Relaxed structures from a DFT study of these cases:
- an O vacancy with added N near the interface of amorphous Al2O3 on amorphous InGaZn4O7
- an O vacancy near the interface of amorphous Al2O3 on amorphous InGaZn4O7

They can include metastable forms and reference structures, such as a clean host or a free molecule. Learned potentials proposed many of the starting structures, and made any amorphous part.

A periodic cell (Al52Ga11In11NO154Zn44, charge +2, net moment 1 μB), relaxed in r2SCAN:
273
Lattice="11 0 0 0 11 0 0 0 25.5228" pbc="T T T"
O 2.198 0.318 0.032
Al 3.635 1.356 0.032
Zn 3.595 4.351 0.081
Zn 0.57 1.339 0.171
O 5.535 3.877 0.161
Zn 2.401 6.851 0.185
O 8.59 7.771 0.19
Al 10.696 4.6 0.357
Zn 5.1 8.656 0.371
Ga 6.666 0.507 0.499
Zn 10.553 7.908 0.486
O 7.022 9.74 0.586
In 7.575 5.842 0.669
O 3.205 8.796 0.764
Zn 8.636 2.325 1.388
O 2.998 5.6 1.448
O 5.993 7.229 1.428
O 3.959 1.908 1.687
O 10.439 1.578 1.812
O 6.88 1.376 2.106
O 7.782 3.973 2.06
In 7.736 8.461 2.134
O 10.849 4.494 2.153
O 0.799 7.64 2.177
In 5.733 3.209 2.252
Zn 4.456 6.549 2.379
Zn 1.338 5.763 2.545
O 8.596 6.585 2.571
Zn 2.342 8.873 2.557
Zn 10.669 10.907 2.73
Ga 3.035 0.974 2.991
O 9.526 9.372 2.982
O 1.66 10.678 3.014
Zn 0.331 2.795 3.162
O 4.906 4.9 3.297
In 8.956 4.827 3.627
Zn 10.501 7.744 3.645
O 3.757 7.926 3.629
O 6.931 9.615 3.663
O 4.376 0.01 3.801
Zn 6.308 0.646 3.818
O 2.159 2.425 3.816
O 5.463 2.522 4.384
O 1.957 5.488 4.432
Zn 5.191 9.053 4.358
In 3.45 3.875 4.594
Ga 8.65 10.049 4.606
O 10.215 3.38 4.726
O 10.291 0.214 4.763
Zn 5.796 5.785 4.782
O 9.953 6.331 5.024
O 0.931 8.452 5
Zn 1.084 10.413 5.007
Zn 2.591 7.316 5.096
O 7.666 0.485 5.329
O 7.584 5.013 5.283
O 6.424 7.407 5.541
Zn 4.242 0.611 5.651
In 0.395 4.861 5.739
O 8.957 8.698 5.823
Zn 9.424 1.629 5.87
Ga 8.196 6.872 5.909
O 4.656 4.701 6.045
O 2.395 0.221 6.218
In 6.446 3.288 6.159
O 4.955 9.793 6.178
O 1.823 3.577 6.676
In 10.759 8.057 6.738
Zn 6.596 10.836 6.813
O 3.276 7.69 6.878
O 5.351 1.483 7.026
Zn 1.462 1.668 6.993
O 8.184 2.498 7.128
Zn 5.368 8.13 7.076
Zn 2.889 9.598 7.329
O 0.583 6.182 7.428
O 10.668 1.429 7.594
O 8.846 6.948 7.724
Zn 4.622 5.14 7.904
O 0.927 9.298 7.917
O 6.195 4.084 8.234
Zn 2.237 6.854 8.258
O 6.713 9.659 8.332
Zn 4.205 1.26 8.548
Zn 9.704 2.841 8.544
Ga 1.973 3.842 8.526
O 5.566 6.805 8.468
Zn 7.006 2.402 8.747
Zn 10.982 10.824 8.653
O 2.546 2.115 8.934
Zn 10.188 5.721 8.894
O 3.898 10.248 9.024
O 3.099 5.162 9.145
Zn 7.189 5.588 9.06
In 8.204 8.482 9.116
O 8.77 4.43 9.338
O 0.371 3.983 9.377
O 9.419 10.098 9.696
O 5.678 1.469 9.899
Zn 4.684 7.457 9.934
Zn 5.707 10.411 9.874
O 2.7 7.7 10.012
O 8.491 2.004 10.086
O 10.647 7.04 10.242
O 1.004 0.104 10.344
O 7.605 6.998 10.388
In 2.567 9.757 10.595
Ga 8.429 0.319 10.811
In 2.161 1.744 11.041
Ga 8.417 3.668 11.099
Ga 1.218 7.209 11.114
Zn 0.361 4.4 11.311
Zn 3.487 5.08 11.287
O 7.011 10.24 11.275
Ga 5.438 2.513 11.389
O 6.585 3.99 11.358
Zn 10.615 9.917 11.416
O 3.722 3.18 11.519
Zn 9.077 6.912 11.634
O 3.54 0.208 11.753
O 9.585 4.941 11.835
O 5.102 7.5 11.779
O 1.156 8.825 11.975
O 0.667 2.669 12.133
O 1.707 5.697 12.075
O 9.593 0.359 12.22
N 4.86 6.241 12.204
O 9.345 8.614 12.593
Zn 6.58 5.343 12.811
O 8.456 2.689 12.864
Zn 7.618 9.455 12.976
O 5.661 1.602 13.084
Ga 10.15 1.927 13.079
Al 4.148 0.479 13.382
O 8.053 6.232 13.676
Zn 10.941 8.564 13.683
Zn 9.664 5.215 13.794
O 2.926 7.455 13.921
Al 1.885 6.012 14.037
O 3.171 1.656 14.145
Ga 7.121 2.413 14.093
Zn 1.527 2.677 14.145
Zn 4.315 3.222 14.083
O 2.749 4.424 14.222
O 0.153 6.663 14.194
O 0.198 1.186 14.334
O 6.188 4.056 14.337
Zn 4.751 6.878 14.263
O 6.264 8.156 14.315
O 10.573 3.701 14.401
O 4.215 9.978 14.355
O 7.176 10.518 14.566
O 1.202 9.591 14.772
Al 2.828 8.919 14.891
Al 7.653 7.269 15.066
Al 5.758 9.698 15.309
Al 0.345 10.968 15.508
O 7.794 1.832 15.705
Al 8.1 0.12 15.927
O 4.399 5.757 15.904
O 1.729 5.94 15.948
O 9.166 7.758 15.877
O 9.697 10.377 15.918
Al 0.087 6.718 16.044
Al 10.753 3.743 16.133
Al 2.897 4.435 16.12
Al 5.951 4.693 16.098
O 1.502 3.203 16.24
O 4.592 3.259 16.164
O 6.885 6.304 16.302
O 3.213 8.381 16.541
O 5.344 0.132 16.572
O 10.076 5.368 16.595
O 6.495 8.914 16.761
O 0.928 0.475 17.005
O 7.427 4.064 16.99
Al 9.779 8.971 16.998
Al 4.841 1.768 17.117
O 0.374 8.193 17.067
O 9.866 2.778 17.244
Al 3.559 6.516 17.424
Al 1.61 1.941 17.518
Al 7.974 2.414 17.538
Al 8.527 5.327 17.561
O 7.77 0.106 17.711
Al 1.958 8.662 17.819
O 3.288 1.516 17.929
O 3.111 4.763 17.872
Al 6.475 7.475 17.869
Al 6.128 10.272 18.026
O 6.159 2.314 18.206
O 5.073 6.522 18.414
O 7.819 6.59 18.608
O 2.47 7.214 18.622
O 9.471 9.432 18.677
O 2.252 10.041 18.832
O 1.115 2.939 18.886
Al 10.211 3.062 19.112
O 9.2 4.563 19.099
O 5.978 8.82 19.101
O 8.789 1.913 19.153
O 5.116 0.145 19.349
Al 8.973 0.153 19.275
Al 3.357 0.347 19.268
Al 2.527 4.184 19.433
Al 5.759 3.094 19.723
O 1.173 5.285 20.043
O 3.947 3.12 20.078
O 6.481 4.685 20.055
Al 5.223 5.927 20.093
O 0.749 8.411 20.128
Al 10.02 8.493 20.068
Al 8.228 5.604 20.177
O 10.694 0.256 20.255
Al 2.048 6.959 20.33
Al 1.203 10.139 20.423
O 9.39 6.971 20.486
O 3.592 5.598 20.629
Al 5.041 8.652 20.597
O 7.756 10.797 20.554
O 2.454 0.43 20.794
Al 6.12 0.362 20.914
O 10.583 3.031 20.94
O 3.306 8.352 20.978
O 5.901 2.088 21.161
O 5.861 7.164 21.202
Al 0.609 4.374 21.42
O 9.528 9.185 21.64
Al 10.764 1.431 21.676
O 5.291 9.993 21.678
Al 4.242 2.658 21.847
O 8.379 5.552 22.042
O 2.219 3.77 22.069
O 1.834 6.63 22.134
Al 9.034 7.304 22.198
Al 8.418 10.482 22.226
O 0.959 10.071 22.362
O 9.243 1.132 22.508
Al 3.305 5.354 22.515
Al 2.361 0.328 22.588
Al 2.967 8.094 22.742
O 3.965 1.165 22.777
O 4.73 4.108 22.81
O 6.842 0.338 22.974
O 1.075 1.619 22.957
O 10.813 4.816 22.966
O 7.641 7.946 23.018
Al 5.98 7.236 23.1
O 4.208 6.861 23.175
O 10.431 7.502 23.292
O 7.571 3.39 23.402
Al 8.976 4.585 23.352
Al 10.627 9.316 23.394
Al 5.073 10.571 23.399
Al 7.912 1.669 23.538
O 3.26 9.863 23.503
Al 0.801 6.368 23.65
Al 1.65 3.28 23.784
O 8.976 9.961 23.895
Al 6.056 4.229 23.995
O 2.311 5.125 24.116
O 5.768 8.887 24.099
O 6.532 5.896 24.229
O 1.916 7.893 24.199
Al 7.726 8.894 24.568
O 3.027 2.74 24.753
Al 2.121 9.573 25.023
O 5.062 0.417 25.09
O 0.411 3.18 25.12
O 9.092 4.754 25.132
O 0.302 9.559 25.111
O 8.038 1.475 25.264
O 0.38 6.163 25.449

A periodic cell (Al52Ga11In11NO154Zn44, charge +1, net moment 2 μB), relaxed in r2SCAN:
273
Lattice="11 0 0 0 11 0 0 0 25.5228" pbc="T T T"
Al 3.633 1.362 0.022
Zn 3.581 4.39 0.046
O 5.524 3.881 0.15
Zn 0.566 1.337 0.19
O 8.578 7.765 0.174
Zn 2.282 6.946 0.341
Al 10.688 4.584 0.352
Zn 5.1 8.64 0.387
Ga 6.657 0.501 0.504
Zn 10.529 7.901 0.452
O 7.019 9.733 0.592
In 7.571 5.824 0.666
O 3.212 8.835 0.776
Zn 8.633 2.312 1.397
O 3.005 5.599 1.44
O 6.013 7.215 1.43
O 3.973 1.893 1.677
O 10.435 1.562 1.816
O 7.772 3.97 2.047
O 6.884 1.372 2.106
O 10.861 4.472 2.142
O 0.88 7.61 2.105
In 7.761 8.45 2.137
In 5.719 3.197 2.253
Zn 4.478 6.515 2.379
O 8.653 6.575 2.534
Zn 1.363 5.702 2.574
Zn 2.388 8.886 2.603
Zn 10.698 10.898 2.749
Ga 3.078 0.969 3.007
O 9.567 9.345 2.997
O 1.691 10.688 2.995
Zn 0.35 2.775 3.17
O 4.905 4.869 3.309
In 8.977 4.812 3.607
Zn 10.558 7.708 3.566
O 3.815 7.914 3.617
O 6.994 9.605 3.678
Zn 6.366 0.618 3.823
O 2.18 2.416 3.813
O 4.424 10.978 3.781
O 5.464 2.479 4.405
O 1.966 5.483 4.445
Zn 5.245 9.035 4.377
Ga 8.709 10.028 4.642
O 10.233 3.379 4.719
In 3.447 3.864 4.651
O 10.341 0.195 4.777
Zn 5.809 5.778 4.784
O 1.016 8.465 4.884
O 9.982 6.367 4.995
Zn 1.162 10.435 5.008
Zn 2.654 7.288 5.083
O 7.714 0.468 5.347
O 7.608 5.011 5.252
O 6.459 7.42 5.491
Zn 4.343 0.648 5.629
In 0.397 4.867 5.766
Zn 9.472 1.633 5.87
Ga 8.234 6.878 5.864
O 9.003 8.714 5.93
In 6.486 3.278 6.137
O 4.687 4.714 6.057
O 2.49 0.265 6.175
O 5.013 9.797 6.196
In 10.905 8.096 6.64
O 1.879 3.596 6.667
O 3.324 7.704 6.846
Zn 6.654 10.808 6.847
Zn 1.511 1.683 6.938
O 5.434 1.471 7.062
O 8.238 2.514 7.119
Zn 5.391 8.101 7.07
Zn 2.991 9.633 7.314
O 0.632 6.243 7.426
O 10.731 1.482 7.587
O 8.739 6.803 7.703
O 0.998 9.404 7.799
Zn 4.661 5.122 7.939
O 6.247 4.065 8.183
Zn 2.369 6.876 8.284
O 5.631 6.771 8.428
O 6.818 9.632 8.373
Zn 4.222 1.266 8.543
Zn 9.729 2.889 8.52
Ga 1.998 3.83 8.528
Zn 0.102 10.887 8.645
Zn 7.015 2.376 8.714
Zn 7.354 5.615 8.712
Zn 10.276 5.74 8.887
O 2.568 2.117 8.961
In 8.463 8.512 8.984
O 3.951 10.284 9.013
O 3.131 5.137 9.14
O 8.808 4.484 9.343
O 0.398 4.028 9.381
O 9.515 10.179 9.678
O 5.693 1.504 9.911
Zn 5.751 10.428 9.861
O 2.576 7.672 10.019
O 8.529 2.067 10.067
Zn 5.699 7.472 10.135
O 10.504 7.162 10.201
O 7.6 7.145 10.326
O 1.092 0.07 10.364
In 2.672 9.674 10.601
Ga 8.461 0.37 10.729
In 2.21 1.728 11.069
Ga 8.396 3.737 11.074
Ga 1.113 7.248 11.069
Zn 3.45 5.184 11.177
Zn 0.355 4.382 11.332
O 7.05 10.33 11.273
Ga 5.43 2.552 11.388
O 6.571 4.034 11.379
Zn 10.687 9.993 11.423
O 3.722 3.241 11.565
Zn 9.009 6.969 11.666
O 3.588 0.182 11.755
O 9.576 4.994 11.829
O 4.989 7.574 11.854
O 1.152 8.833 12.011
O 0.646 2.637 12.124
O 1.638 5.733 12.062
O 9.523 0.35 12.25
N 4.795 6.278 12.208
O 9.394 8.643 12.612
Zn 6.521 5.357 12.843
O 8.434 2.721 12.853
Zn 7.9 9.785 12.963
O 5.65 1.627 13.099
Ga 10.118 1.95 13.088
Al 4.157 0.474 13.388
O 8.015 6.268 13.657
Zn 10.997 8.561 13.678
Zn 9.632 5.234 13.786
O 2.873 7.456 13.946
Zn 4.27 3.238 14.026
Al 1.838 6.012 14.015
O 3.141 1.651 14.109
Ga 7.104 2.442 14.088
Zn 1.499 2.665 14.143
O 2.706 4.428 14.225
O 0.114 6.657 14.21
O 0.152 1.183 14.344
O 6.163 4.074 14.349
Zn 4.681 6.845 14.275
O 10.53 3.7 14.393
O 6.148 8.087 14.435
O 4.198 9.987 14.38
O 7.162 10.484 14.583
O 1.198 9.606 14.815
Al 2.819 8.925 14.908
Al 7.609 7.276 15.074
Al 5.743 9.649 15.316
Al 0.314 10.973 15.526
O 7.769 1.825 15.691
Al 8.068 0.118 15.944
O 4.382 5.74 15.924
O 9.135 7.75 15.886
O 9.665 10.374 15.928
O 1.698 5.934 15.958
O 4.559 3.241 16.145
Al 10.71 3.733 16.127
Al 2.864 4.434 16.117
Al 5.922 4.674 16.109
Al 0.054 6.707 16.053
O 1.466 3.199 16.237
O 6.922 6.268 16.342
O 5.335 0.118 16.583
O 10.029 5.356 16.584
O 3.204 8.373 16.557
O 6.545 8.934 16.795
O 0.883 0.485 17.028
O 7.391 4.032 17.003
Al 9.75 8.962 16.999
Al 4.815 1.76 17.106
O 0.346 8.182 17.08
O 9.841 2.756 17.244
Al 3.541 6.509 17.43
Al 1.582 1.947 17.524
Al 7.947 2.39 17.549
Al 8.456 5.348 17.533
O 7.757 0.151 17.727
Al 1.936 8.651 17.824
O 3.262 1.508 17.922
O 3.092 4.753 17.875
Al 6.465 7.49 17.893
Al 6.12 10.286 18.042
O 6.123 2.301 18.207
O 5.06 6.527 18.415
O 7.796 6.602 18.638
O 2.454 7.207 18.63
O 9.444 9.435 18.679
O 2.239 10.036 18.83
O 1.093 2.948 18.89
Al 10.184 3.076 19.107
O 9.175 4.573 19.075
O 5.947 8.829 19.108
O 8.767 1.926 19.178
Al 8.965 0.164 19.285
Al 3.341 0.344 19.265
O 5.098 0.148 19.363
Al 2.512 4.186 19.44
Al 5.738 3.087 19.723
O 1.158 5.29 20.049
O 3.929 3.112 20.074
O 6.464 4.676 20.052
Al 5.214 5.923 20.091
O 0.735 8.414 20.122
Al 10.006 8.492 20.064
Al 8.225 5.604 20.173
O 10.682 0.257 20.254
Al 2.034 6.961 20.337
Al 1.191 10.138 20.424
O 9.399 6.963 20.49
O 3.581 5.593 20.625
Al 5.02 8.648 20.605
O 7.741 10.793 20.555
O 2.442 0.426 20.792
Al 6.106 0.361 20.928
O 10.559 3.038 20.937
O 3.29 8.35 20.987
O 5.883 2.087 21.164
O 5.852 7.162 21.196
Al 0.596 4.371 21.419
O 9.522 9.184 21.637
Al 10.749 1.438 21.67
O 5.281 9.985 21.686
Al 4.218 2.655 21.845
O 2.213 3.756 22.048
O 8.371 5.548 22.038
O 1.828 6.635 22.139
Al 9.037 7.297 22.201
Al 8.407 10.475 22.226
O 0.951 10.066 22.359
O 9.232 1.127 22.505
Al 3.296 5.348 22.512
Al 2.347 0.323 22.589
O 3.951 1.159 22.774
O 4.72 4.104 22.802
Al 2.963 8.08 22.759
O 1.064 1.619 22.941
O 6.832 0.333 22.968
O 10.803 4.812 22.96
O 7.636 7.947 23.006
Al 5.978 7.227 23.095
O 4.208 6.848 23.164
Al 8.968 4.577 23.345
O 10.437 7.498 23.291
O 7.562 3.383 23.391
Al 10.621 9.314 23.39
Al 5.061 10.56 23.405
Al 7.902 1.664 23.538
O 3.253 9.852 23.499
Al 0.817 6.358 23.664
Al 1.644 3.276 23.777
O 8.967 9.956 23.893
Al 6.048 4.223 23.989
O 2.285 5.103 24.092
O 5.763 8.877 24.105
O 6.535 5.888 24.213
O 1.928 7.873 24.228
Al 7.712 8.892 24.565
O 3.027 2.748 24.747
Al 2.122 9.576 25.023
O 5.059 0.415 25.082
O 0.4 3.167 25.108
O 9.084 4.739 25.123
O 0.3 9.552 25.102
O 8.027 1.469 25.262
O 0.356 6.149 25.439
O 2.191 0.328 25.512

A periodic cell (Al52Ga11In11NO154Zn44, charge +3, net moment 2 μB), relaxed in r2SCAN:
273
Lattice="11 0 0 0 11 0 0 0 25.5228" pbc="T T T"
O 2.198 0.303 0.043
Al 3.632 1.342 0.048
O 5.531 3.844 0.144
Zn 3.602 4.341 0.077
Zn 2.418 6.828 0.145
Zn 0.564 1.317 0.167
O 8.586 7.772 0.209
Al 10.684 4.587 0.341
Zn 5.103 8.66 0.386
Ga 6.669 0.496 0.511
Zn 10.553 7.902 0.451
O 7.011 9.727 0.608
In 7.584 5.851 0.664
O 3.206 8.779 0.757
Zn 8.655 2.303 1.389
O 2.996 5.596 1.435
O 6.017 7.228 1.448
O 3.97 1.869 1.711
O 10.45 1.549 1.827
O 7.796 3.975 2.035
O 6.918 1.344 2.127
O 10.842 4.468 2.138
O 0.788 7.628 2.144
In 5.765 3.169 2.211
In 7.733 8.469 2.168
Zn 4.455 6.548 2.352
Zn 1.321 5.75 2.494
Zn 2.322 8.85 2.536
O 8.644 6.597 2.602
Zn 10.658 10.893 2.775
Ga 3.063 0.935 3.02
O 1.672 10.661 3.022
O 9.511 9.365 3.056
Zn 0.35 2.777 3.155
O 4.91 4.861 3.208
In 8.964 4.791 3.615
Zn 10.443 7.671 3.559
O 3.77 7.924 3.605
O 6.948 9.641 3.711
Zn 6.361 0.658 3.883
O 2.17 2.375 3.859
O 4.401 10.991 3.869
O 5.539 2.513 4.338
Zn 5.184 9.079 4.333
O 1.93 5.437 4.39
In 3.471 3.87 4.506
O 10.227 3.361 4.71
Zn 5.881 5.68 4.66
Ga 8.656 10.021 4.701
O 10.314 0.183 4.823
O 0.951 8.419 4.899
O 9.934 6.335 5.034
Zn 2.577 7.251 5.009
Zn 1.132 10.37 4.993
O 7.606 4.929 5.296
O 6.489 7.349 5.352
O 7.669 0.426 5.485
Zn 4.262 0.517 5.729
In 0.375 4.848 5.726
Zn 9.437 1.582 5.928
Ga 8.214 6.83 5.913
O 4.667 4.702 5.951
O 8.969 8.691 5.973
In 6.46 3.201 6.14
O 2.429 0.106 6.257
O 4.967 9.664 6.281
In 10.865 8.08 6.645
O 1.757 3.535 6.683
Zn 1.495 1.631 6.8
O 3.241 7.547 6.802
Zn 5.255 7.811 6.794
O 5.38 1.414 6.993
Zn 6.577 10.717 6.995
O 8.288 2.595 7.162
O 0.49 6.188 7.414
Zn 3.059 9.496 7.394
O 10.78 1.391 7.618
Zn 4.516 5.196 7.792
O 8.658 6.824 7.765
O 1.032 9.254 7.909
O 5.842 3.818 8.213
O 5.605 6.706 8.33
Zn 2.183 6.867 8.258
Zn 4.504 2.259 8.488
Zn 9.811 2.813 8.55
Ga 1.844 3.747 8.528
O 6.889 9.718 8.606
Zn 0.232 10.838 8.699
Zn 7.224 2.622 8.832
Zn 10.068 5.714 8.839
O 2.978 5.111 8.983
Zn 7.157 5.755 8.976
O 2.672 2.177 9.058
In 8.56 8.539 9.08
O 4.207 9.508 9.243
O 8.534 4.485 9.341
O 0.23 4.037 9.358
Zn 5.679 8.2 9.557
O 9.607 10.22 9.744
O 5.758 1.667 9.944
O 2.321 7.502 10.041
O 8.678 2.092 10.129
Zn 5.547 10.724 10.15
O 10.242 7.192 10.164
O 1.26 0.045 10.419
O 7.343 7.351 10.358
Ga 8.489 0.379 10.749
In 2.672 9.489 10.666
Zn 3.159 5.243 10.941
Ga 8.423 3.74 11.129
Ga 0.836 7.237 11.074
In 2.336 1.708 11.214
Ga 5.441 2.712 11.409
O 6.617 4.119 11.385
Zn 0.284 4.355 11.351
O 4.576 6.622 11.449
O 7.033 10.506 11.384
O 3.746 3.424 11.513
Zn 10.76 10.106 11.494
O 3.896 0.013 11.567
Zn 8.755 7.064 11.718
O 9.53 5.064 11.828
O 1.075 8.794 12.033
O 0.589 2.617 12.059
O 1.521 5.751 12.06
O 9.546 0.37 12.293
N 5.068 6.292 12.544
O 9.33 8.681 12.656
O 8.407 2.732 12.887
Zn 6.728 5.277 12.926
Zn 7.893 9.883 13.021
O 5.589 1.743 13.127
Ga 10.101 1.975 13.101
Al 4.208 0.46 13.244
O 2.946 1.641 13.463
O 8.071 6.369 13.69
Zn 10.901 8.587 13.74
Zn 9.703 5.349 13.8
Zn 4.206 3.236 13.928
O 2.908 7.512 13.924
Al 1.876 6.055 14.022
Zn 1.446 2.735 14.116
Ga 7.096 2.44 14.152
O 2.669 4.431 14.2
O 0.169 6.702 14.274
O 0.113 1.272 14.408
O 10.533 3.773 14.388
O 6.203 4.09 14.4
O 6.162 8.243 14.368
O 4.164 10.097 14.374
Zn 4.696 7 14.485
O 7.129 10.634 14.605
O 1.164 9.667 14.766
Al 2.787 9.001 14.885
Al 7.604 7.412 15.083
Al 5.721 9.763 15.335
Al 0.29 0.011 15.534
O 7.778 1.879 15.755
O 4.378 5.681 15.925
O 9.128 7.797 15.906
O 9.65 10.407 15.942
Al 8.062 0.163 16
O 4.405 3.112 15.983
O 1.806 5.971 15.995
Al 10.719 3.744 16.127
Al 2.899 4.369 16.104
Al 5.998 4.779 16.093
Al 0.165 6.723 16.113
O 1.463 3.185 16.221
O 6.797 6.4 16.255
O 3.213 8.448 16.513
O 5.312 0.144 16.602
O 10.124 5.392 16.634
O 6.548 8.98 16.772
O 0.903 0.48 17.029
O 7.443 4.148 16.999
Al 9.764 8.99 17.016
Al 4.783 1.779 17.102
O 0.379 8.233 17.073
O 9.831 2.815 17.265
Al 3.503 6.436 17.436
Al 1.578 1.949 17.542
Al 7.944 2.472 17.564
Al 8.593 5.351 17.612
O 7.735 0.167 17.764
Al 1.981 8.689 17.814
O 3.112 4.686 17.876
Al 6.445 7.499 17.853
O 3.254 1.526 17.95
Al 6.113 10.301 18.059
O 6.094 2.411 18.152
O 5.045 6.517 18.392
O 7.795 6.605 18.584
O 2.442 7.208 18.602
O 9.453 9.466 18.687
O 1.083 2.948 18.898
O 2.267 10.048 18.85
Al 10.194 3.081 19.145
O 9.203 4.596 19.142
O 5.913 8.828 19.085
O 8.751 1.958 19.182
Al 8.956 0.19 19.299
Al 3.356 0.367 19.293
O 5.122 0.193 19.369
Al 2.513 4.171 19.46
Al 5.729 3.109 19.724
O 1.154 5.288 20.041
O 3.926 3.105 20.1
O 6.46 4.699 20.051
Al 5.202 5.94 20.081
O 0.729 8.419 20.126
Al 9.998 8.524 20.078
Al 8.187 5.631 20.192
O 10.683 0.275 20.259
Al 2.021 6.966 20.324
Al 1.195 10.147 20.429
O 9.335 7.012 20.483
O 3.574 5.593 20.616
Al 5.016 8.657 20.603
O 7.746 10.8 20.57
O 2.442 0.442 20.806
Al 6.118 0.376 20.951
O 10.571 3.039 20.965
O 3.282 8.35 20.972
O 5.905 2.109 21.163
O 5.848 7.17 21.194
Al 0.595 4.388 21.43
Al 10.76 1.436 21.693
O 9.529 9.204 21.66
O 5.275 9.994 21.684
Al 4.247 2.653 21.86
O 8.363 5.565 22.046
O 2.2 3.776 22.073
O 1.817 6.626 22.131
Al 9.019 7.315 22.206
Al 8.407 10.488 22.243
O 0.953 10.073 22.361
O 9.238 1.133 22.523
Al 3.292 5.354 22.513
Al 2.356 0.327 22.597
Al 2.947 8.096 22.737
O 3.966 1.162 22.786
O 4.718 4.112 22.812
O 6.826 0.35 22.969
O 1.074 1.615 22.969
O 10.796 4.833 22.968
O 7.627 7.95 23.026
Al 5.966 7.24 23.103
O 4.193 6.867 23.166
Al 8.967 4.588 23.344
O 10.416 7.509 23.3
O 7.564 3.396 23.395
Al 10.614 9.327 23.392
Al 5.062 10.566 23.41
Al 7.902 1.677 23.542
O 3.251 9.86 23.505
Al 0.783 6.369 23.647
Al 1.649 3.269 23.79
O 8.957 9.964 23.913
Al 6.052 4.23 23.99
O 2.31 5.121 24.119
O 5.76 8.889 24.11
O 6.51 5.9 24.239
O 1.898 7.892 24.194
Al 7.716 8.889 24.582
O 3.015 2.727 24.774
Al 2.116 9.566 25.025
O 5.062 0.409 25.103
O 0.393 3.162 25.112
O 9.081 4.76 25.122
O 0.295 9.568 25.106
O 8.025 1.477 25.266
O 0.375 6.149 25.443
